Relaxed structures from a DFT study of these cases:
- HfCl4 adsorbed on a full inhibitor layer of isopropanol (bound by iPrOH → C3H7O* + ½ H2; 4.0 per nm²) on bare W(110)
- the reaction HfCl4 → HfCl3* + Cl* at a full inhibitor layer of isopropanol (bound by iPrOH → C3H7O* + ½ H2; 4.0 per nm²) on bare W(110)
- the reaction [C3H7O]* + HfCl4 → Cl* + [C3H7O]HfCl3 at a full inhibitor layer of isopropanol (bound by iPrOH → C3H7O* + ½ H2; 4.0 per nm²) on bare W(110)
- HfCl4 adsorbed on a full inhibitor layer of isopropanol (bound by iPrOH → C3H7O* + ½ H2; 4.0 per nm²), less one molecule per cell, on bare W(110)
- the reaction HfCl4 → HfCl3* + Cl* at a full inhibitor layer of isopropanol (bound by iPrOH → C3H7O* + ½ H2; 4.0 per nm²), less one molecule per cell, on bare W(110)

They can include metastable forms and reference structures, such as a clean host or a free molecule. Learned potentials proposed many of the starting structures, and made any amorphous part.

A slab (C18Cl4H42HfO6W84), relaxed in r2SCAN+rVV10 with the first 42 atoms held:
155
Lattice="12.9382 0 0 -5.9863 11.47 0 0 0 30" pbc="T T F"
W 3.862 0.273 6
W 11.586 0.819 6
W 6.373 1.365 6
W 1.159 1.912 6
W 8.883 2.458 6
W 3.669 3.004 6
W -1.545 3.55 6
W 6.179 4.096 6
W 0.965 4.643 6
W 8.69 5.189 6
W 3.476 5.735 6
W -1.738 6.281 6
W 5.986 6.827 6
W 0.772 7.374 6
W 8.497 7.92 6
W 3.283 8.466 6
W -1.931 9.012 6
W 5.793 9.558 6
W 0.579 10.104 6
W -4.635 10.651 6
W 3.09 11.197 6
W 0 0 8.235
W 7.724 0.546 8.235
W 2.51 1.092 8.235
W 10.235 1.639 8.235
W 5.021 2.185 8.235
W -0.193 2.731 8.235
W 7.531 3.277 8.235
W 2.317 3.823 8.235
W 10.042 4.37 8.235
W 4.828 4.916 8.235
W -0.386 5.462 8.235
W 7.338 6.008 8.235
W 2.124 6.554 8.235
W -3.09 7.101 8.235
W 4.635 7.647 8.235
W -0.579 8.193 8.235
W 7.145 8.739 8.235
W 1.931 9.285 8.235
W -3.283 9.832 8.235
W 4.441 10.378 8.235
W -0.772 10.924 8.235
W 3.866 0.281 10.456
W 11.583 0.827 10.454
W 6.365 1.357 10.488
W 1.15 1.9 10.48
W 8.884 2.466 10.465
W 3.665 2.995 10.487
W -1.547 3.553 10.491
W 6.175 4.087 10.491
W 0.96 4.633 10.47
W 8.685 5.176 10.462
W 3.481 5.739 10.464
W -1.735 6.279 10.485
W 5.974 6.813 10.456
W 0.776 7.373 10.456
W 8.496 7.915 10.462
W 3.284 8.464 10.489
W -1.925 9.014 10.502
W 5.784 9.561 10.472
W 0.574 10.09 10.484
W -4.635 10.657 10.494
W 3.085 11.191 10.469
W 7.731 0.516 12.604
W 10.177 1.581 12.612
W 4.959 2.078 12.649
W 2.289 3.807 12.605
W -0.367 5.554 12.645
W 7.333 5.999 12.592
W 2.103 6.477 12.609
W 7.14 8.691 12.613
W 2.01 9.221 12.641
W -3.266 9.873 12.571
W 4.517 10.434 12.641
W 12.91 0.023 12.698
W 2.494 1.13 12.703
W -0.282 2.764 12.653
W 7.552 3.294 12.689
W 9.971 4.372 12.686
W 4.831 4.936 12.691
W -3.127 7.092 12.655
W 4.663 7.584 12.68
W -0.548 8.181 12.713
W -0.734 10.924 12.705
O -4.14 8.563 14.028
O 5.777 3.416 14.069
O -1.215 4.269 14.089
O 3.831 9.087 14.111
O 1.307 0.353 14.348
O -0.717 9.509 14.366
H 1.206 9.758 15.015
H 0.444 2.02 15.15
H 7.166 6.92 15.308
C -4.481 8.645 15.449
H 5.353 9.234 15.446
C 0.987 1.131 15.518
H 2.831 2.228 15.532
C 5.637 3.158 15.515
C -1.331 4.548 15.526
C 4.262 9.125 15.512
H 7.633 9.364 15.49
C 0.201 9.627 15.467
H 5.883 0.272 15.603
H 5.054 2.233 15.585
H 7.555 2.176 15.57
H 3.943 4.488 15.609
H 0.671 5.348 15.576
H -1.845 5.518 15.562
H 4.399 6.987 15.599
H 3.818 11.233 15.645
H 9.773 3.431 15.659
H 0.369 7.497 15.677
H -2.976 10.126 15.745
H 8.799 6.56 15.919
C 7.987 7.293 15.933
H 6.171 11.438 15.868
H 11.22 2.494 16.047
H 7.581 3.888 16.045
C 7.009 2.958 16.108
C 4.878 4.297 16.146
H 5.484 5.205 16.128
H 2.845 7.627 16.136
H -2.459 8.47 16.073
C 2.257 1.585 16.205
C 10.747 3.474 16.151
H 0.538 3.714 16.225
C 0.035 4.677 16.159
C 3.923 7.8 16.151
C -3.282 9.174 16.18
C 3.68 10.32 16.232
C 0.205 8.371 16.311
C -0.117 10.873 16.265
C 0.075 0.343 16.433
H 2.616 10.19 16.422
H 2.876 0.727 16.477
H -1.102 10.796 16.73
H -0.728 8.246 16.86
H -5.383 10.975 16.892
H 7.6 7.394 16.952
H 1.011 8.426 17.048
H 2.021 2.143 17.114
H 0.623 11.023 17.055
H -0.294 0.986 17.236
H 6.924 2.67 17.158
H 10.601 3.685 17.213
H 4.643 4.057 17.185
H -0.077 5.082 17.168
H 4.272 7.781 17.187
H -3.503 9.314 17.241
H 4.188 10.439 17.192
Cl -2.457 6.56 18.719
Cl 6.984 5.172 19.103
Cl 7.558 8.888 19.502
Hf 8.465 6.785 19.822
Cl 8.832 6.493 22.075

A slab (C18Cl4H42HfO6W84), relaxed in r2SCAN+rVV10 with the first 42 atoms held:
155
Lattice="12.9382 0 0 -5.9863 11.47 0 0 0 30" pbc="T T F"
W 3.862 0.273 6
W 11.586 0.819 6
W 6.373 1.365 6
W 1.159 1.912 6
W 8.883 2.458 6
W 3.669 3.004 6
W -1.545 3.55 6
W 6.179 4.096 6
W 0.965 4.643 6
W 8.69 5.189 6
W 3.476 5.735 6
W -1.738 6.281 6
W 5.986 6.827 6
W 0.772 7.374 6
W 8.497 7.92 6
W 3.283 8.466 6
W -1.931 9.012 6
W 5.793 9.558 6
W 0.579 10.104 6
W -4.635 10.651 6
W 3.09 11.197 6
W 0 0 8.235
W 7.724 0.546 8.235
W 2.51 1.092 8.235
W 10.235 1.639 8.235
W 5.021 2.185 8.235
W -0.193 2.731 8.235
W 7.531 3.277 8.235
W 2.317 3.823 8.235
W 10.042 4.37 8.235
W 4.828 4.916 8.235
W -0.386 5.462 8.235
W 7.338 6.008 8.235
W 2.124 6.554 8.235
W -3.09 7.101 8.235
W 4.635 7.647 8.235
W -0.579 8.193 8.235
W 7.145 8.739 8.235
W 1.931 9.285 8.235
W -3.283 9.832 8.235
W 4.441 10.378 8.235
W -0.772 10.924 8.235
W 3.865 0.28 10.456
W 11.583 0.826 10.454
W 6.365 1.357 10.487
W 1.15 1.899 10.478
W 8.885 2.466 10.465
W 3.665 2.995 10.487
W -1.546 3.553 10.49
W 6.175 4.087 10.49
W 0.96 4.634 10.47
W 8.685 5.176 10.462
W 3.481 5.739 10.464
W -1.734 6.28 10.485
W 5.974 6.813 10.457
W 0.775 7.374 10.457
W 8.496 7.915 10.463
W 3.284 8.464 10.488
W -1.926 9.014 10.503
W 5.785 9.561 10.472
W 0.573 10.091 10.483
W -4.635 10.655 10.496
W 3.085 11.192 10.468
W 7.731 0.516 12.603
W 10.177 1.579 12.612
W 2.289 3.806 12.605
W -0.367 5.556 12.645
W 7.333 5.998 12.592
W 2.102 6.476 12.61
W 7.14 8.689 12.619
W 2.011 9.222 12.642
W -3.268 9.87 12.576
W 4.519 10.434 12.641
W 12.912 0.021 12.701
W 2.496 1.13 12.7
W 4.96 2.08 12.65
W -0.279 2.763 12.651
W 7.552 3.294 12.688
W 9.97 4.372 12.683
W 4.83 4.936 12.691
W -3.128 7.092 12.657
W 4.663 7.584 12.678
W -0.548 8.183 12.714
W -0.736 10.927 12.701
O -4.142 8.558 14.037
O 5.778 3.418 14.073
O -1.21 4.254 14.078
O 3.819 9.089 14.106
O 1.325 0.334 14.344
O -0.725 9.522 14.365
H 1.197 9.793 15.008
H 0.45 1.985 15.161
H 7.144 6.912 15.354
C 1.007 1.103 15.521
H 2.838 2.223 15.526
C 5.651 3.183 15.523
C -1.311 4.493 15.521
C -4.475 8.614 15.463
C 4.233 9.117 15.512
H 5.327 9.195 15.459
H 7.638 9.33 15.52
C 0.192 9.664 15.46
H 5.857 0.306 15.563
H 7.563 2.187 15.595
H 5.067 2.261 15.615
H 3.954 4.51 15.626
H -1.852 5.446 15.593
H 0.637 5.415 15.6
H 4.32 6.977 15.61
H 3.853 11.237 15.638
H 9.827 3.325 15.66
H 0.382 7.535 15.708
H 8.812 6.517 15.821
H -2.968 10.093 15.789
C 8.009 7.252 15.934
H 6.212 11.38 15.883
H 11.304 2.415 15.987
H 7.608 3.914 16.005
C 7.028 2.993 16.109
C 10.81 3.379 16.132
H 0.632 3.72 16.072
C 4.902 4.334 16.145
C 0.065 4.648 16.126
H 5.503 5.243 16.09
H 2.767 7.652 16.103
C 3.847 7.802 16.146
H -2.451 8.427 16.062
C 2.276 1.57 16.2
C -3.271 9.13 16.198
C 3.676 10.329 16.222
C -0.131 10.919 16.242
C 0.21 8.421 16.323
C 0.112 0.303 16.442
H 2.606 10.235 16.396
H 2.907 0.719 16.465
H -1.111 10.841 16.715
H -0.734 8.299 16.86
H -5.329 10.948 16.903
H 7.724 7.306 16.988
H 0.612 11.088 17.025
H 2.04 2.122 17.113
H 1.013 8.502 17.058
H -0.265 0.945 17.243
H 6.95 2.742 17.17
H 10.683 3.554 17.203
H 4.692 4.117 17.195
H -0.035 4.933 17.175
H 4.166 7.778 17.192
H 4.172 10.433 17.191
H -3.482 9.235 17.266
Cl -2.341 6.37 18.59
Cl 1.394 6.592 19.304
Cl -0.834 9.669 19.719
Hf -0.702 7.372 19.875
Cl -1.091 6.792 22.067

A slab (C18H42O6W84), relaxed in r2SCAN+rVV10 with the first 42 atoms held:
150
Lattice="12.9382 0 0 -5.9863 11.47 0 0 0 25" pbc="T T F"
W 3.862 0.273 6
W 11.586 0.819 6
W 6.373 1.365 6
W 1.159 1.912 6
W 8.883 2.458 6
W 3.669 3.004 6
W -1.545 3.55 6
W 6.179 4.096 6
W 0.965 4.643 6
W 8.69 5.189 6
W 3.476 5.735 6
W -1.738 6.281 6
W 5.986 6.827 6
W 0.772 7.374 6
W 8.497 7.92 6
W 3.283 8.466 6
W -1.931 9.012 6
W 5.793 9.558 6
W 0.579 10.104 6
W -4.635 10.651 6
W 3.09 11.197 6
W 0 0 8.235
W 7.724 0.546 8.235
W 2.51 1.092 8.235
W 10.235 1.639 8.235
W 5.021 2.185 8.235
W -0.193 2.731 8.235
W 7.531 3.277 8.235
W 2.317 3.823 8.235
W 10.042 4.37 8.235
W 4.828 4.916 8.235
W -0.386 5.462 8.235
W 7.338 6.008 8.235
W 2.124 6.554 8.235
W -3.09 7.101 8.235
W 4.635 7.647 8.235
W -0.579 8.193 8.235
W 7.145 8.739 8.235
W 1.931 9.285 8.235
W -3.283 9.832 8.235
W 4.441 10.378 8.235
W -0.772 10.924 8.235
W 3.865 0.28 10.457
W 11.583 0.827 10.454
W 6.365 1.357 10.488
W 1.15 1.9 10.479
W 8.884 2.466 10.465
W 3.665 2.995 10.487
W -1.547 3.553 10.49
W 6.175 4.087 10.491
W 0.96 4.634 10.47
W 8.685 5.176 10.462
W 3.481 5.739 10.464
W -1.734 6.28 10.484
W 5.975 6.813 10.456
W 0.776 7.374 10.456
W 8.496 7.915 10.463
W 3.284 8.464 10.488
W -1.925 9.014 10.503
W 5.785 9.561 10.471
W 0.573 10.091 10.484
W -4.635 10.656 10.495
W 3.085 11.192 10.468
W 7.73 0.516 12.604
W 10.177 1.58 12.612
W 4.959 2.078 12.65
W 2.289 3.806 12.604
W -0.366 5.555 12.644
W 7.333 5.998 12.592
W 2.103 6.476 12.609
W 7.141 8.691 12.616
W 2.01 9.222 12.64
W -3.267 9.872 12.574
W 4.518 10.435 12.639
W 12.91 0.022 12.699
W 2.495 1.13 12.701
W -0.281 2.764 12.651
W 7.553 3.294 12.689
W 9.974 4.374 12.683
W 4.831 4.936 12.69
W -3.127 7.093 12.655
W 4.664 7.584 12.678
W -0.548 8.182 12.715
W -0.735 10.924 12.706
O -4.142 8.561 14.037
O 5.768 3.416 14.075
O -1.21 4.266 14.088
O 3.826 9.09 14.107
O 1.312 0.349 14.348
O -0.72 9.511 14.37
H 1.203 9.763 15.017
H 0.45 2.016 15.151
H 7.131 6.926 15.352
H 5.342 9.224 15.45
C 0.993 1.126 15.516
H 2.833 2.23 15.532
C 5.636 3.169 15.521
C -1.325 4.541 15.522
C -4.478 8.624 15.461
C 4.25 9.125 15.509
H 7.639 9.346 15.514
C 0.199 9.634 15.469
H 5.878 0.28 15.595
H 5.059 2.243 15.603
H 7.558 2.192 15.59
H 3.935 4.492 15.621
H 0.673 5.351 15.57
H -1.843 5.508 15.562
H 4.375 6.988 15.601
H 3.818 11.235 15.635
H 9.785 3.416 15.656
H 0.361 7.505 15.691
H 8.794 6.526 15.83
H -2.963 10.093 15.791
C 7.995 7.266 15.935
H 6.18 11.428 15.866
H 11.236 2.484 16.033
H 7.583 3.913 16.019
C 7.013 2.985 16.11
C 10.76 3.461 16.146
C 4.878 4.311 16.149
H 5.478 5.222 16.111
H 2.815 7.635 16.107
C 3.893 7.803 16.144
H -2.457 8.428 16.072
C 2.264 1.579 16.203
H 0.551 3.715 16.216
C 0.042 4.676 16.154
C -3.275 9.133 16.201
C 3.675 10.326 16.225
C 0.206 8.383 16.321
C -0.118 10.885 16.262
C 0.082 0.338 16.432
H 2.61 10.203 16.416
H 2.887 0.721 16.463
H -1.101 10.809 16.731
H -0.724 8.264 16.878
H -5.373 10.973 16.892
H 7.702 7.327 16.987
H 1.018 8.44 17.05
H 0.625 11.04 17.048
H 2.031 2.129 17.118
H -0.291 0.982 17.232
H 6.933 2.722 17.168
H 10.617 3.663 17.21
H 4.656 4.08 17.194
H -0.068 5.078 17.164
H 4.221 7.782 17.186
H 4.183 10.446 17.185
H -3.493 9.244 17.266

A slab (C18Cl4H42HfO6W84), relaxed in r2SCAN+rVV10 with the first 42 atoms held:
155
Lattice="12.9382 0 0 -5.9863 11.47 0 0 0 30" pbc="T T F"
W 3.862 0.273 6
W 11.586 0.819 6
W 6.373 1.365 6
W 1.159 1.912 6
W 8.883 2.458 6
W 3.669 3.004 6
W -1.545 3.55 6
W 6.179 4.096 6
W 0.965 4.643 6
W 8.69 5.189 6
W 3.476 5.735 6
W -1.738 6.281 6
W 5.986 6.827 6
W 0.772 7.374 6
W 8.497 7.92 6
W 3.283 8.466 6
W -1.931 9.012 6
W 5.793 9.558 6
W 0.579 10.104 6
W -4.635 10.651 6
W 3.09 11.197 6
W 0 0 8.235
W 7.724 0.546 8.235
W 2.51 1.092 8.235
W 10.235 1.639 8.235
W 5.021 2.185 8.235
W -0.193 2.731 8.235
W 7.531 3.277 8.235
W 2.317 3.823 8.235
W 10.042 4.37 8.235
W 4.828 4.916 8.235
W -0.386 5.462 8.235
W 7.338 6.008 8.235
W 2.124 6.554 8.235
W -3.09 7.101 8.235
W 4.635 7.647 8.235
W -0.579 8.193 8.235
W 7.145 8.739 8.235
W 1.931 9.285 8.235
W -3.283 9.832 8.235
W 4.441 10.378 8.235
W -0.772 10.924 8.235
W 11.591 0.811 10.441
W 8.694 5.194 10.44
W -1.732 6.292 10.448
W 3.87 0.278 10.488
W 6.363 1.349 10.479
W 1.156 1.913 10.481
W 8.876 2.454 10.469
W 3.682 3.007 10.466
W -1.539 3.548 10.494
W 6.156 4.09 10.463
W 0.959 4.633 10.497
W 3.476 5.736 10.476
W 5.973 6.8 10.452
W 0.763 7.376 10.459
W 8.508 7.926 10.475
W 3.278 8.463 10.486
W -1.92 9.025 10.508
W 5.781 9.539 10.459
W 0.583 10.118 10.52
W -4.632 10.639 10.506
W 3.1 11.208 10.466
W 2.514 1.127 12.615
W 10.289 1.561 12.607
W 7.555 3.281 12.573
W 2.264 3.82 12.635
W -0.396 5.558 12.618
W 7.281 5.94 12.587
W 2.133 6.582 12.618
W -3.11 7.122 12.632
W 7.126 8.626 12.606
W 1.967 9.273 12.579
W 6.932 11.389 12.609
W 4.954 2.158 12.693
W -0.251 2.734 12.699
W 9.978 4.43 12.68
W 4.82 4.931 12.714
W 4.634 7.589 12.689
W -0.595 8.203 12.725
W -3.292 9.882 12.715
W 4.522 10.353 12.663
W -0.752 10.969 12.723
W 7.757 0.591 12.791
O -4.182 8.459 14.045
O 0.603 4.187 14.079
O -4.391 11.407 14.133
O 4.08 9.018 14.251
O 4.795 3.481 14.363
O -0.743 9.505 14.413
Cl 11.48 1.795 14.815
H 7.266 3.862 14.939
H 2.007 6.377 14.917
Hf 9.08 2.606 14.965
H 1.276 1.598 15.238
Cl 10.207 4.824 15.193
H 6.734 7.159 15.205
H 1.143 9.694 15.202
Cl 7.72 0.616 15.291
H 2.796 4.824 15.297
H 0.284 7.334 15.292
H 3.661 1.021 15.441
C 0.656 4.749 15.445
H 5.751 9.074 15.421
C 1.557 0.569 15.471
H -0.184 5.445 15.491
H 8.226 6.246 15.537
C 8.512 8.359 15.489
C 1.965 5.476 15.559
H 4.561 6.838 15.614
C 4.667 9 15.58
C 0.137 9.437 15.568
H 5.54 2.113 15.668
C 5.365 3.193 15.662
H 7.971 9.272 15.719
C 7.665 7.15 15.778
H -2.42 9.028 15.805
H 6.638 11.012 15.838
C 6.675 3.899 15.9
H 4.368 11.118 15.895
H 6.527 4.969 16.042
C 2.93 0.511 16.07
H -2.671 7.309 16.098
C 0.186 8.032 16.12
C -3.113 8.298 16.213
H -2.757 10.941 16.17
C 4.323 7.692 16.256
H -0.514 11.384 16.293
C 4.187 10.171 16.4
C -5.467 11.43 16.398
H -0.489 3.263 16.545
H 3.256 7.673 16.479
H 1.276 3.002 16.577
H 3.417 3.131 16.6
C 0.482 3.748 16.566
H 2.111 5.838 16.577
H 3.116 10.092 16.594
H -0.703 7.782 16.697
C -0.276 10.395 16.672
C 4.405 3.549 16.78
H 7.196 3.493 16.771
H 7.424 7.12 16.844
H 1.053 7.935 16.777
H 4.318 4.631 16.89
H 0.114 0.741 17.046
H -5.033 10.663 17.042
H 2.928 0.957 17.068
H 4.872 7.599 17.196
H -1.133 10.004 17.222
H -3.262 8.489 17.279
Cl 9.47 2.418 17.439
H 4.708 10.193 17.359
H 0.551 10.499 17.378
H 0.543 4.306 17.503
H 4.788 3.142 17.719

A slab (C18H42O6W84), relaxed in r2SCAN+rVV10 with the first 42 atoms held:
150
Lattice="12.9382 0 0 -5.9863 11.47 0 0 0 25" pbc="T T F"
W 3.862 0.273 6
W 11.586 0.819 6
W 6.373 1.365 6
W 1.159 1.912 6
W 8.883 2.458 6
W 3.669 3.004 6
W -1.545 3.55 6
W 6.179 4.096 6
W 0.965 4.643 6
W 8.69 5.189 6
W 3.476 5.735 6
W -1.738 6.281 6
W 5.986 6.827 6
W 0.772 7.374 6
W 8.497 7.92 6
W 3.283 8.466 6
W -1.931 9.012 6
W 5.793 9.558 6
W 0.579 10.104 6
W -4.635 10.651 6
W 3.09 11.197 6
W 0 0 8.235
W 7.724 0.546 8.235
W 2.51 1.092 8.235
W 10.235 1.639 8.235
W 5.021 2.185 8.235
W -0.193 2.731 8.235
W 7.531 3.277 8.235
W 2.317 3.823 8.235
W 10.042 4.37 8.235
W 4.828 4.916 8.235
W -0.386 5.462 8.235
W 7.338 6.008 8.235
W 2.124 6.554 8.235
W -3.09 7.101 8.235
W 4.635 7.647 8.235
W -0.579 8.193 8.235
W 7.145 8.739 8.235
W 1.931 9.285 8.235
W -3.283 9.832 8.235
W 4.441 10.378 8.235
W -0.772 10.924 8.235
W 11.577 0.81 10.445
W -1.736 6.283 10.443
W 3.868 0.282 10.479
W 6.366 1.36 10.471
W 1.159 1.906 10.476
W 8.879 2.46 10.46
W 3.687 3.017 10.48
W -1.539 3.551 10.478
W 6.166 4.094 10.484
W 0.972 4.636 10.477
W 8.696 5.189 10.456
W 3.48 5.745 10.475
W 5.98 6.809 10.469
W 0.767 7.385 10.471
W 8.502 7.931 10.483
W 3.296 8.473 10.479
W -1.931 9.018 10.5
W 5.787 9.554 10.483
W 0.575 10.108 10.496
W -4.636 10.64 10.504
W 3.09 11.189 10.47
W 7.764 0.612 12.601
W 2.542 1.126 12.605
W 10.255 1.626 12.621
W -0.274 2.683 12.633
W 7.581 3.284 12.595
W 2.26 3.85 12.645
W 10.012 4.393 12.618
W -0.389 5.521 12.644
W 7.303 5.939 12.611
W 2.148 6.569 12.586
W -3.093 7.072 12.645
W -0.581 8.113 12.647
W 7.128 8.639 12.622
W 4.983 2.145 12.718
W 4.797 4.942 12.739
W 4.623 7.632 12.71
W 1.926 9.308 12.667
W -3.246 9.873 12.712
W 4.482 10.431 12.665
W -0.734 10.969 12.691
W 6.93 11.453 12.675
O 0.513 4.047 14.059
O -4.131 8.462 14.061
O 0.252 9.4 14.108
O -4.377 11.428 14.143
O 3.983 9.141 14.252
O 5.032 3.485 14.355
H 6.974 3.889 14.951
H 1.47 1.664 15.241
C 5.997 3.614 15.416
H 0.077 5.498 15.424
H 5.639 9.36 15.406
H 1.76 9.754 15.412
C 1.562 0.595 15.464
H 6.483 1.535 15.476
C 0.378 4.447 15.469
H 8.096 6.269 15.512
H 1.441 7.339 15.465
H 6.791 7.467 15.482
C -4.16 8.305 15.513
C 0.737 9.379 15.494
H 4.247 11.462 15.544
H 12.378 0.351 15.602
H 3.694 0.668 15.589
H -1.664 3.789 15.606
H 2.472 4.922 15.552
H -2.061 8.686 15.568
C 4.555 9.316 15.58
H 5.48 5.66 15.715
H -2.485 6.975 15.688
H 4.29 7.2 15.845
H -0.341 11.207 15.768
C 7.776 7.246 15.894
H -4.476 9.279 15.887
H -0.248 7.534 15.969
C -2.773 7.984 16.001
C 0.749 7.968 16.03
H -0.488 2.586 16.133
C -0.717 3.65 16.132
C 1.732 4.362 16.135
C 0.325 0.161 16.213
C 2.851 0.347 16.202
C 6.163 2.317 16.166
H 2.081 3.33 16.221
C 4.109 10.616 16.222
C 5.566 4.751 16.309
C 4.216 8.114 16.436
C -0.056 10.335 16.354
H -3.013 10.76 16.441
H 3.059 10.584 16.517
H 7.296 10.573 16.475
H 5.227 2.021 16.645
H 4.593 4.529 16.756
H 3.203 8.185 16.83
H -0.953 9.875 16.763
H 6.931 2.434 16.936
H 7.701 7.183 16.983
H 0.242 0.735 17.14
H 2.856 0.913 17.138
H 1.677 4.795 17.137
H 6.293 4.915 17.107
H -2.731 8.048 17.092
H 1.056 7.981 17.079
H 4.699 10.787 17.126
H -0.833 3.986 17.167
H 0.563 10.675 17.189
H 4.906 8.043 17.28

A slab (C18Cl4H42HfO6W84), relaxed in r2SCAN+rVV10 with the first 42 atoms held:
155
Lattice="12.9382 0 0 -5.9863 11.47 0 0 0 30" pbc="T T F"
W 3.862 0.273 6
W 11.586 0.819 6
W 6.373 1.365 6
W 1.159 1.912 6
W 8.883 2.458 6
W 3.669 3.004 6
W -1.545 3.55 6
W 6.179 4.096 6
W 0.965 4.643 6
W 8.69 5.189 6
W 3.476 5.735 6
W -1.738 6.281 6
W 5.986 6.827 6
W 0.772 7.374 6
W 8.497 7.92 6
W 3.283 8.466 6
W -1.931 9.012 6
W 5.793 9.558 6
W 0.579 10.104 6
W -4.635 10.651 6
W 3.09 11.197 6
W 0 0 8.235
W 7.724 0.546 8.235
W 2.51 1.092 8.235
W 10.235 1.639 8.235
W 5.021 2.185 8.235
W -0.193 2.731 8.235
W 7.531 3.277 8.235
W 2.317 3.823 8.235
W 10.042 4.37 8.235
W 4.828 4.916 8.235
W -0.386 5.462 8.235
W 7.338 6.008 8.235
W 2.124 6.554 8.235
W -3.09 7.101 8.235
W 4.635 7.647 8.235
W -0.579 8.193 8.235
W 7.145 8.739 8.235
W 1.931 9.285 8.235
W -3.283 9.832 8.235
W 4.441 10.378 8.235
W -0.772 10.924 8.235
W 11.587 0.807 10.447
W 8.699 5.206 10.442
W 3.868 0.277 10.487
W 6.365 1.348 10.483
W 1.157 1.911 10.48
W 8.875 2.447 10.464
W 3.683 3.007 10.461
W -1.529 3.553 10.497
W 6.156 4.088 10.459
W 0.966 4.63 10.498
W 3.475 5.735 10.475
W -1.725 6.297 10.454
W 5.972 6.8 10.452
W 0.764 7.37 10.462
W 8.5 7.935 10.465
W 3.284 8.465 10.484
W -1.922 9.019 10.509
W 5.778 9.541 10.462
W 0.583 10.12 10.517
W -4.631 10.637 10.506
W 3.098 11.21 10.471
W 2.518 1.13 12.604
W 10.294 1.567 12.622
W 7.546 3.285 12.582
W 2.257 3.814 12.634
W 9.944 4.359 12.613
W 7.276 5.936 12.579
W 2.114 6.594 12.607
W 7.132 8.618 12.605
W 1.967 9.291 12.571
W 6.932 11.389 12.612
W 4.947 2.163 12.696
W -0.234 2.718 12.694
W 4.813 4.936 12.707
W -0.414 5.589 12.673
W -3.085 7.141 12.662
W 4.635 7.59 12.691
W -0.566 8.255 12.72
W -3.295 9.868 12.725
W 4.532 10.352 12.682
W -0.744 10.986 12.723
W 7.765 0.596 12.804
O 0.631 4.181 14.101
O -4.188 8.452 14.073
O -4.375 11.371 14.1
O 4.143 8.977 14.277
O 4.721 3.485 14.367
O -0.724 9.504 14.427
Cl -2.198 5.676 14.552
Cl 11.382 1.87 14.902
Hf 9.05 2.769 14.936
H 2.082 6.339 14.931
H 7.166 3.883 14.98
H 6.838 6.945 15.14
H 1.33 1.553 15.217
H 1.18 9.727 15.167
H 2.908 4.802 15.279
H 0.397 7.351 15.283
C 1.588 0.516 15.442
Cl 7.871 0.72 15.396
H 3.695 0.943 15.434
H 5.83 9.024 15.424
C 0.763 4.699 15.482
C 8.493 8.288 15.512
H 5.499 2.067 15.596
H -0.056 5.403 15.602
C 2.069 5.433 15.565
H 8.379 6.141 15.559
H 4.64 6.786 15.618
C 4.747 8.947 15.589
C 0.185 9.452 15.555
C 5.288 3.14 15.652
H 7.856 9.138 15.743
C 7.743 7.005 15.756
H -2.392 8.868 15.757
H 6.63 11.038 15.773
C 6.572 3.864 15.937
H 4.429 11.06 15.9
C 2.961 0.408 16.036
H 6.406 4.922 16.141
C 0.253 8.047 16.108
H -2.736 10.832 16.065
C 4.414 7.637 16.269
C -3.166 8.345 16.316
H -0.437 11.405 16.271
C 4.262 10.115 16.414
C -5.458 11.396 16.35
H 1.379 2.892 16.534
H 3.351 7.617 16.51
H 3.34 2.994 16.58
H -0.371 3.219 16.587
C 0.618 3.667 16.579
H 2.227 5.789 16.585
H -2.806 7.344 16.552
H -0.654 7.778 16.65
H 3.192 10.019 16.608
C -0.223 10.412 16.656
C 4.325 3.395 16.796
H 7.089 3.427 16.79
H 7.451 6.958 16.809
H 1.098 7.964 16.796
H 0.163 0.704 17.024
H 4.235 4.462 17.006
H -5.062 10.589 16.969
H 2.969 0.793 17.059
Cl 9.644 3.794 17.101
H 4.981 7.54 17.198
H -1.098 10.037 17.188
H -3.337 8.87 17.259
H 4.786 10.14 17.373
H 0.594 10.498 17.375
H 0.741 4.193 17.529
H 4.709 2.904 17.694
